Relaxed structures from a DFT study of randomly placed Al vacancies in TiAl (P4/mmm); 2.9 per 100 lattice sites, or 6% of the Al sites

They can include metastable forms, forms that only their symmetry keeps from distorting, and reference structures, such as a clean host or a free molecule. Many lattices were held, and may come from another functional. Learned potentials proposed many of the starting structures, and made any amorphous part.

A periodic cell (96 Al and 102 Ti atoms), relaxed in PBEsol with the lattice free:
198
Lattice="0.0042 11.1829 -8.0073 -13.9757 -2.7999 -4.0022 -5.5897 8.3867 12.0133" pbc="T T T"
Al -13.974 8.381 -11.967
Ti -12.569 6.989 -9.979
Ti -12.572 9.791 -9.982
Al -13.969 2.792 -8.002
Al -13.968 5.585 -8.006
Al -11.162 5.594 -8.009
Al -11.16 8.381 -8.013
Al -8.381 8.389 -8.012
Al -5.579 8.377 -7.998
Al -8.387 11.176 -8.008
Al -5.583 11.171 -8.008
Al -2.786 11.178 -7.993
Ti -12.584 9.78 -6.051
Ti -12.571 1.39 -6.025
Ti -12.566 4.192 -6.037
Ti -9.768 4.191 -6.024
Ti -6.993 4.188 -5.977
Ti -15.37 6.989 -6.036
Ti -12.569 6.986 -6.039
Ti -9.774 6.985 -5.996
Ti -6.986 6.989 -5.994
Ti -4.197 6.982 -5.956
Ti -15.375 9.784 -6.04
Ti -9.786 9.781 -6.006
Ti -6.987 9.784 -5.995
Ti -4.193 9.776 -6.006
Ti -1.396 9.79 -5.972
Ti -15.371 12.574 -6.002
Ti -12.568 12.573 -5.959
Ti -9.78 12.563 -6.008
Ti -1.395 12.591 -5.983
Al -13.97 0.002 -4.002
Al -11.178 0.008 -4.001
Al -13.967 2.796 -4.031
Al -11.173 2.797 -4.028
Al -8.389 2.791 -3.981
Al -5.602 2.778 -3.998
Al -13.967 5.587 -4.031
Al -11.183 5.582 -4.015
Al -8.39 5.579 -3.99
Al -5.61 5.583 -3.988
Al -13.974 8.383 -4.04
Al -11.189 8.387 -4.017
Al -8.394 8.383 -4
Al -5.601 8.392 -3.996
Al -2.798 8.397 -3.999
Al -16.769 11.175 -4.004
Al -13.979 11.165 -4.01
Al -11.183 11.169 -4.015
Al -8.39 11.182 -4.018
Al -5.59 11.193 -4.014
Al -2.807 11.184 -4.008
Al -16.768 13.965 -3.991
Al -13.988 13.967 -3.993
Ti -9.781 -1.394 -2.018
Ti -15.37 1.406 -2.025
Ti -12.566 1.409 -2.017
Ti -9.79 1.409 -1.979
Ti -6.985 1.38 -1.99
Ti -4.198 1.378 -2.011
Ti -15.361 4.188 -2.025
Ti -12.57 4.19 -2.009
Ti -9.797 4.191 -1.975
Ti -6.992 4.186 -1.966
Ti -4.194 4.185 -2.034
Ti -1.392 4.186 -2.03
Ti -15.362 6.987 -2.015
Ti -12.583 6.996 -1.999
Ti -9.797 6.991 -1.992
Ti -6.995 6.991 -1.994
Ti -4.194 6.992 -2.031
Ti -1.39 6.992 -2.031
Ti -15.371 9.773 -1.994
Ti -12.582 9.77 -1.993
Ti -9.792 9.779 -1.989
Ti -6.993 9.788 -2.006
Ti -4.197 9.791 -1.997
Ti -15.376 12.56 -1.973
Ti -12.578 12.565 -2.022
Ti -9.778 12.58 -2.042
Ti -6.99 12.587 -2.014
Ti -4.196 12.59 -2.008
Ti -18.173 15.371 -1.966
Ti -15.375 15.37 -1.981
Al -13.971 0.022 0
Al -11.179 0.012 0.007
Al -13.96 2.792 0.012
Al -11.185 2.798 0.04
Al -5.574 2.792 -0.014
Al -2.794 2.794 -0.013
Al -16.76 5.587 -0.001
Al -13.967 5.589 0.016
Al -11.187 5.595 0.027
Al -8.4 5.598 0.011
Al -5.581 5.596 -0.017
Al -2.785 5.593 -0.046
Al -16.765 8.386 0.019
Al -13.97 8.384 0.026
Al -11.184 8.389 0.04
Al -8.395 8.387 0.013
Al -5.585 8.391 -0.01
Al -2.784 8.391 -0.028
Al -16.766 11.173 0.047
Al -13.967 11.173 0.018
Al -11.177 11.182 0.001
Al -8.393 11.194 -0.001
Al -5.59 11.194 0
Al -2.787 11.188 -0.013
Al -16.772 13.969 0.031
Al -13.964 13.968 -0.002
Al -11.169 13.974 -0.036
Al -8.386 13.98 -0.014
Al -5.59 13.982 0.003
Al -16.769 16.77 0.019
Al -5.593 16.769 0.006
Ti -6.992 1.392 1.96
Ti -4.196 1.396 1.995
Ti -15.374 4.187 2.013
Ti -12.578 4.194 2.045
Ti -9.781 4.216 1.999
Ti -6.989 4.195 1.957
Ti -4.188 4.205 1.977
Ti -15.37 6.982 2.009
Ti -12.581 6.985 2.044
Ti -9.786 6.992 2.04
Ti -6.977 6.991 1.994
Ti -4.177 6.992 1.974
Ti -18.163 9.774 2.037
Ti -15.366 9.779 2.034
Ti -12.575 9.786 2.034
Ti -9.778 9.796 2.03
Ti -6.986 9.797 2
Ti -4.187 9.792 1.999
Ti -18.161 12.576 2.035
Ti -15.358 12.58 2.028
Ti -12.564 12.586 1.981
Ti -9.777 12.594 2.005
Ti -6.987 12.595 2.025
Ti -4.188 12.588 2.022
Ti -15.355 15.372 1.985
Ti -12.558 15.372 1.985
Ti -9.773 15.362 2.005
Ti -6.992 15.372 2.03
Ti -4.19 15.369 2.033
Ti -9.776 18.162 1.998
Ti -6.983 18.166 2.028
Al -8.381 2.793 3.957
Al -5.604 2.797 3.979
Al -2.796 2.81 3.994
Al -16.778 5.585 4.018
Al -13.985 5.582 4.014
Al -11.176 5.58 4
Al -8.375 5.585 3.983
Al -5.586 5.588 3.983
Al -2.792 5.596 3.996
Al -16.763 8.367 4.016
Al -13.98 8.383 4.014
Al -8.371 8.391 4.001
Al -5.588 8.387 3.997
Al -13.963 11.188 4.009
Al -11.178 11.201 4.018
Al -8.378 11.196 4.023
Al -5.585 11.192 4.022
Al -13.958 13.979 4.006
Al -11.169 13.971 4.027
Al -5.588 13.979 4.043
Al -8.38 16.767 4.035
Al -5.589 16.768 4.045
Al -8.384 13.979 4.054
Ti -12.578 4.185 5.978
Ti -9.775 4.185 5.959
Ti -6.988 4.188 5.984
Ti -4.197 4.199 5.998
Ti -18.172 6.974 6.036
Ti -15.371 6.987 6.027
Ti -12.575 6.978 5.979
Ti -9.773 6.982 5.97
Ti -6.983 6.983 5.992
Ti -4.192 6.987 6.003
Ti -15.365 9.788 5.999
Ti -12.587 9.787 6.002
Ti -9.786 9.784 5.979
Ti -6.984 9.78 6.006
Ti -4.192 9.775 6.002
Ti -6.983 12.578 6.046
Ti -6.988 15.379 6.043
Ti -9.782 12.574 6.058
Al -13.962 5.588 7.997
Al -11.171 5.583 7.979
Al -8.389 5.581 7.993
Al -13.972 8.394 8.004
Al -11.18 8.381 7.976
Al -8.389 8.379 7.998
Al -5.59 8.374 8.013
Al -8.387 11.156 8.011
Al -5.589 11.164 8.016
Ti -12.567 6.987 9.989
Ti -6.985 9.767 10.028

A periodic cell (96 Al and 102 Ti atoms), relaxed in PBEsol with the lattice free:
198
Lattice="0.002 8.3923 -12.0092 -13.9804 -2.8006 -4.0028 -5.588 11.1842 8.0034" pbc="T T T"
Ti -12.577 6.994 -13.991
Ti -9.79 7.008 -13.982
Ti -6.994 7.011 -13.991
Al -13.977 5.589 -12.002
Al -11.191 5.596 -11.991
Al -8.4 5.605 -11.999
Al -13.982 8.397 -11.987
Al -11.183 8.396 -11.958
Al -8.389 8.404 -11.974
Al -5.585 8.397 -11.991
Al -2.794 8.4 -12.01
Ti -12.59 4.182 -10.011
Ti -9.784 4.186 -10.017
Ti -15.378 6.975 -10.012
Ti -12.587 6.982 -9.971
Ti -9.79 6.985 -9.973
Ti -6.991 6.98 -10.02
Ti -4.178 6.981 -10.031
Ti -1.395 6.99 -10.028
Ti -15.379 9.798 -9.981
Ti -12.583 9.791 -9.973
Ti -9.789 9.796 -9.967
Ti -6.986 9.794 -9.967
Ti -4.193 9.786 -9.967
Ti -1.389 9.789 -9.999
Ti -15.374 12.592 -9.981
Ti -12.581 12.597 -9.998
Ti -9.791 12.605 -9.991
Al -13.989 2.783 -7.994
Al -11.183 2.788 -8.014
Al -8.377 2.784 -8.033
Al -13.994 5.57 -8.004
Al -11.181 5.565 -8.012
Al -8.371 5.567 -8.025
Al -5.582 5.575 -8.034
Al -2.8 5.574 -8.029
Al -13.994 8.377 -8.012
Al -8.375 8.37 -8.011
Al -5.587 8.358 -8.013
Al -2.786 8.375 -8.01
Al -13.973 11.197 -8.003
Al -11.187 11.211 -7.992
Al -8.398 11.199 -7.997
Al -2.779 11.2 -8
Al -16.771 13.999 -8.013
Al -13.969 13.997 -7.992
Al -11.189 13.983 -7.965
Al -8.397 13.987 -7.985
Al -5.56 13.993 -8.002
Ti -18.179 12.58 -6.055
Ti -6.974 12.571 -6.056
Ti -12.58 1.395 -6.005
Ti -9.78 1.397 -6.011
Ti -15.382 4.19 -5.97
Ti -12.58 4.186 -6.007
Ti -9.773 4.183 -6.011
Ti -6.973 4.182 -6.023
Ti -4.191 4.189 -6.011
Ti -1.408 4.191 -6.002
Ti -15.376 6.979 -6.009
Ti -12.577 6.981 -6.047
Ti -9.778 6.973 -6.05
Ti -6.984 6.969 -6.008
Ti -4.188 6.973 -5.997
Ti -1.407 6.972 -5.998
Ti -15.386 9.778 -6.047
Ti -12.583 9.779 -6.047
Ti -9.785 9.776 -6.048
Ti -6.985 9.773 -6.044
Ti -4.197 9.776 -6.047
Ti -15.383 12.582 -6.048
Ti -12.588 12.584 -5.967
Ti -9.788 12.588 -5.969
Ti -4.181 12.579 -6.022
Ti -18.174 15.376 -6.007
Ti -15.375 15.389 -5.999
Ti -12.579 15.383 -5.962
Ti -9.783 15.387 -6.009
Ti -6.982 15.392 -6.049
Ti -4.175 15.376 -5.981
Al -11.178 8.383 -4.051
Al -16.782 11.179 -4.055
Al -5.597 11.17 -4.053
Al -13.971 -0.004 -3.991
Al -11.177 0.007 -3.994
Al -8.387 0.008 -3.989
Al -13.959 2.793 -3.994
Al -11.178 2.796 -3.997
Al -8.379 2.798 -3.994
Al -5.586 2.807 -3.986
Al -2.801 2.805 -3.984
Al -0.008 2.806 -3.996
Al -16.776 5.602 -4.004
Al -13.965 5.597 -4.013
Al -11.173 5.589 -4.017
Al -8.383 5.589 -4.008
Al -5.585 5.586 -3.988
Al -2.801 5.587 -3.965
Al -16.778 8.386 -4.027
Al -13.975 8.385 -4.035
Al -8.386 8.379 -4.03
Al -5.59 8.378 -4.014
Al -2.807 8.38 -4
Al -13.99 11.165 -4.038
Al -11.18 11.152 -4.032
Al -8.378 11.166 -4.04
Al -2.804 11.165 -4.026
Al -16.779 13.967 -4.023
Al -14.002 13.97 -4.02
Al -8.361 13.979 -4.045
Al -5.603 13.972 -4.044
Al -11.17 16.794 -4.02
Al -8.374 16.784 -4.049
Al -5.592 16.785 -4.03
Ti -12.577 12.567 -2.058
Ti -9.778 12.568 -2.057
Ti -4.205 12.571 -2.053
Ti -12.572 15.367 -2.058
Ti -9.772 15.373 -2.068
Ti -15.37 1.402 -2.013
Ti -12.574 1.394 -1.972
Ti -9.788 1.404 -1.969
Ti -6.992 1.412 -1.967
Ti -4.205 1.415 -1.972
Ti -1.393 1.41 -1.991
Ti -15.368 4.193 -2.023
Ti -12.572 4.198 -1.99
Ti -9.778 4.198 -1.986
Ti -6.983 4.196 -1.972
Ti -1.399 4.192 -1.956
Ti -15.368 6.988 -2.009
Ti -12.565 6.997 -2.017
Ti -9.776 6.999 -2.004
Ti -6.993 6.994 -1.992
Ti -4.202 6.995 -1.963
Ti -18.17 9.791 -2.017
Ti -15.379 9.78 -2.028
Ti -12.576 9.778 -2.025
Ti -9.78 9.773 -2.015
Ti -6.996 9.778 -2.012
Ti -4.208 9.786 -2.014
Ti -18.174 12.574 -2.018
Ti -15.381 12.567 -2.024
Ti -6.988 12.567 -2.028
Ti -6.991 15.38 -2.036
Ti -4.2 4.196 -1.941
Al -11.174 13.971 -0.053
Al 0 0.001 -0.003
Al -16.761 2.8 0.005
Al -13.981 2.796 0.016
Al -11.181 2.798 0.03
Al -8.388 2.804 0.043
Al -2.798 2.792 0.029
Al -16.769 5.584 -0.003
Al -13.977 5.589 0.004
Al -11.175 5.605 0.018
Al -8.38 5.605 0.038
Al -5.607 5.596 0.04
Al -16.765 8.388 -0.008
Al -13.969 8.39 -0.006
Al -11.171 8.394 0.012
Al -8.39 8.393 0.039
Al -5.605 8.395 0.017
Al -16.771 11.179 -0.008
Al -13.966 11.184 -0.019
Al -11.174 11.185 -0.018
Al -8.392 11.183 -0.007
Al -5.595 11.188 -0.011
Al -8.392 13.976 -0.033
Al -5.592 13.978 -0.03
Al -5.592 16.766 -0.02
Al -5.595 2.802 0.056
Ti -4.182 4.197 2.021
Ti -18.168 6.991 1.994
Ti -15.367 6.994 1.998
Ti -12.572 6.992 2.018
Ti -4.18 6.987 1.976
Ti -18.163 9.785 2
Ti -15.364 9.787 1.999
Ti -12.574 9.798 2.003
Ti -9.787 9.802 2.039
Ti -6.991 9.799 2.035
Ti -4.192 9.794 1.999
Ti -12.571 12.588 1.986
Ti -9.79 12.592 1.983
Ti -6.99 12.591 1.991
Ti -6.981 4.201 2.055
Ti -9.789 7 2.058
Ti -6.991 7.004 2.054
Al -16.772 8.388 4.007
Al -13.972 8.396 4.019
Al -11.197 8.397 4.027
Al -5.559 8.385 4.002
Al -11.186 11.203 4.015
Al -8.39 11.215 4.008
Al -5.582 11.201 4
Ti -9.78 9.803 5.976
Ti -6.985 9.798 5.967

A periodic cell (96 Al and 102 Ti atoms), relaxed in PBEsol with the lattice free:
198
Lattice="11.1737 8.3882 -4.0025 -5.5887 11.1883 8.0084 8.384 -2.7978 12.0143" pbc="T T T"
Ti 9.788 6.996 -1.987
Ti 9.775 9.776 -1.99
Al -0.001 0 0.002
Al 2.808 2.794 -0.013
Al 5.579 5.599 -0.008
Al 8.38 5.601 0.001
Al 5.583 8.392 0.016
Al 8.387 8.385 0.016
Al 11.182 8.384 0.049
Al 8.372 11.181 0.01
Al 8.374 13.978 0.002
Ti 1.399 1.39 2.017
Ti 4.195 1.396 1.998
Ti 1.4 4.193 2.003
Ti 4.198 4.194 1.99
Ti 6.98 4.181 1.958
Ti 9.771 4.183 1.956
Ti 1.394 6.999 2.036
Ti 4.196 6.997 2.035
Ti 6.986 6.981 1.997
Ti 9.782 6.983 2.034
Ti 15.365 6.992 2.038
Ti 4.208 9.792 2.013
Ti 6.982 9.791 2.012
Ti 9.769 9.79 2.036
Ti 12.576 9.786 2.037
Ti 6.974 12.593 2.017
Ti 9.77 12.581 2.004
Ti 6.981 15.384 2.005
Ti 12.576 6.991 2.109
Al 2.791 -0.01 4.033
Al 0.004 2.784 4.019
Al 2.794 2.793 4.008
Al 5.596 2.791 3.988
Al 8.381 2.789 3.964
Al -0.006 5.584 4.003
Al 2.798 5.577 4
Al 5.595 5.582 3.991
Al 8.381 5.574 3.986
Al 11.138 5.555 3.997
Al -0.006 8.399 3.997
Al 5.599 8.392 3.999
Al 8.368 8.385 4.003
Al 14.001 8.421 4.008
Al 2.796 11.196 3.985
Al 5.579 11.197 4.007
Al 8.377 11.193 4.012
Al 11.177 11.199 4.007
Al 2.794 13.971 4.035
Al 5.568 13.984 4.022
Al 8.382 13.989 4.012
Al 5.581 16.776 4.018
Ti 12.566 6.989 5.91
Ti 4.203 1.406 5.996
Ti 6.996 1.404 5.994
Ti 1.401 4.192 6.003
Ti 4.201 4.197 6.007
Ti 6.994 4.185 5.995
Ti 9.769 4.189 6.004
Ti 12.569 4.2 5.964
Ti -1.396 6.99 6.002
Ti 1.395 6.994 5.972
Ti 4.198 6.992 5.97
Ti 6.993 6.982 6.01
Ti 9.783 6.99 5.975
Ti 15.356 6.988 5.978
Ti -1.403 9.793 6.004
Ti 1.399 9.791 5.966
Ti 4.197 9.792 5.972
Ti 6.99 9.788 6.009
Ti 9.776 9.789 5.984
Ti 12.571 9.781 5.981
Ti -1.395 12.586 5.966
Ti 1.395 12.565 6.002
Ti 4.18 12.578 6.043
Ti 6.98 12.589 6.009
Ti 9.775 12.584 6.014
Ti 12.573 12.579 6.016
Ti 1.395 15.401 6.009
Ti 4.184 15.385 6.049
Ti 6.984 15.395 6.026
Ti 9.772 15.384 6.024
Ti 6.987 18.181 6.028
Al 5.589 0.009 8.011
Al 8.393 0.002 8.011
Al 2.804 2.801 8.009
Al 5.595 2.8 8.009
Al 8.386 2.8 8.012
Al 11.178 2.815 8.003
Al 13.969 2.817 8.006
Al 0.004 5.596 8.004
Al 2.795 5.603 7.996
Al 5.591 5.599 8.002
Al 8.398 5.605 8.006
Al 11.183 5.61 7.99
Al 13.955 5.6 7.974
Al 16.752 5.593 8.003
Al -2.793 8.393 8.01
Al 0.004 8.393 7.994
Al 2.794 8.394 7.969
Al 5.588 8.387 7.994
Al 8.4 8.386 8.006
Al 11.179 8.381 7.999
Al 13.951 8.38 7.994
Al 16.754 8.379 8.007
Al -2.791 11.193 8.002
Al -0.001 11.181 7.984
Al 2.784 11.173 7.986
Al 5.589 11.174 8.001
Al 8.393 11.174 8.009
Al 11.175 11.167 8.01
Al 13.956 11.171 8.009
Al -0.005 13.981 7.964
Al 5.601 13.987 8.017
Al 8.377 13.988 8.029
Al 11.171 13.982 8.02
Al 5.6 16.793 8.041
Al 8.377 16.786 8.06
Ti 6.981 -1.397 10.015
Ti 4.195 1.405 10.024
Ti 6.993 1.403 10.021
Ti 9.791 1.41 10.019
Ti 12.582 1.417 9.974
Ti 4.195 4.2 10.012
Ti 6.989 4.199 10.019
Ti 9.784 4.211 10.017
Ti 12.57 4.215 10.01
Ti 15.363 4.201 10.01
Ti 1.399 6.998 10.002
Ti 4.191 7.003 10.001
Ti 6.996 6.991 10.004
Ti 9.79 6.991 10.036
Ti 12.571 6.985 10.032
Ti 15.353 6.98 10
Ti -1.404 9.785 10.021
Ti 1.395 9.786 10.004
Ti 4.192 9.783 9.998
Ti 6.998 9.791 10.012
Ti 9.778 9.786 10.036
Ti 12.567 9.776 10.033
Ti 15.356 9.783 10.007
Ti 1.391 12.578 9.968
Ti 4.186 12.575 9.976
Ti 6.983 12.577 10.018
Ti 9.772 12.569 10.018
Ti 12.569 12.572 10.007
Ti 6.983 15.383 10.053
Ti 9.78 15.367 10.051
Al 8.383 -0.004 12.016
Al 5.587 2.796 12.016
Al 8.394 2.801 12.021
Al 11.183 2.809 12.02
Al 2.79 5.593 12.014
Al 5.589 5.598 12.016
Al 8.389 5.598 12.029
Al -0.008 8.39 12.028
Al 2.79 8.392 12.014
Al 5.599 8.396 12.018
Al 8.388 8.391 12.036
Al 13.967 8.383 12.026
Al 0 11.186 12.011
Al 2.793 11.189 11.998
Al 5.589 11.185 12.015
Al 8.379 11.19 12.048
Al 11.166 11.185 12.032
Al 13.966 11.184 12.02
Al 5.575 13.974 12.003
Al 8.38 13.96 12.027
Al 11.173 13.96 12.027
Al 13.96 13.977 12.02
Al 11.183 16.779 12.019
Al 11.179 5.596 12.053
Ti 6.979 1.388 14.015
Ti 4.19 4.192 14.014
Ti 6.985 4.19 14.013
Ti 1.393 6.984 14.021
Ti 4.188 6.991 14.019
Ti 6.985 6.997 14.019
Ti 9.771 6.996 14.021
Ti 1.396 9.793 14.011
Ti 4.19 9.79 14.014
Ti 9.777 9.791 14.028
Ti 12.569 9.78 13.997
Ti 4.187 12.593 13.999
Ti 6.98 12.597 14.048
Ti 12.569 12.574 14.033
Ti 9.781 15.37 13.987
Ti 12.568 15.374 14.023
Ti 6.985 9.801 14.051
Ti 9.775 12.573 14.064
Al 5.591 5.591 16.016
Al 2.785 8.393 16.02
Al 5.585 8.389 16.017
Al 8.389 8.396 16.01
Al 5.577 11.195 16.016
Al 11.174 13.988 16.032
Ti 4.186 6.99 18.018
Ti 4.193 9.788 18.019
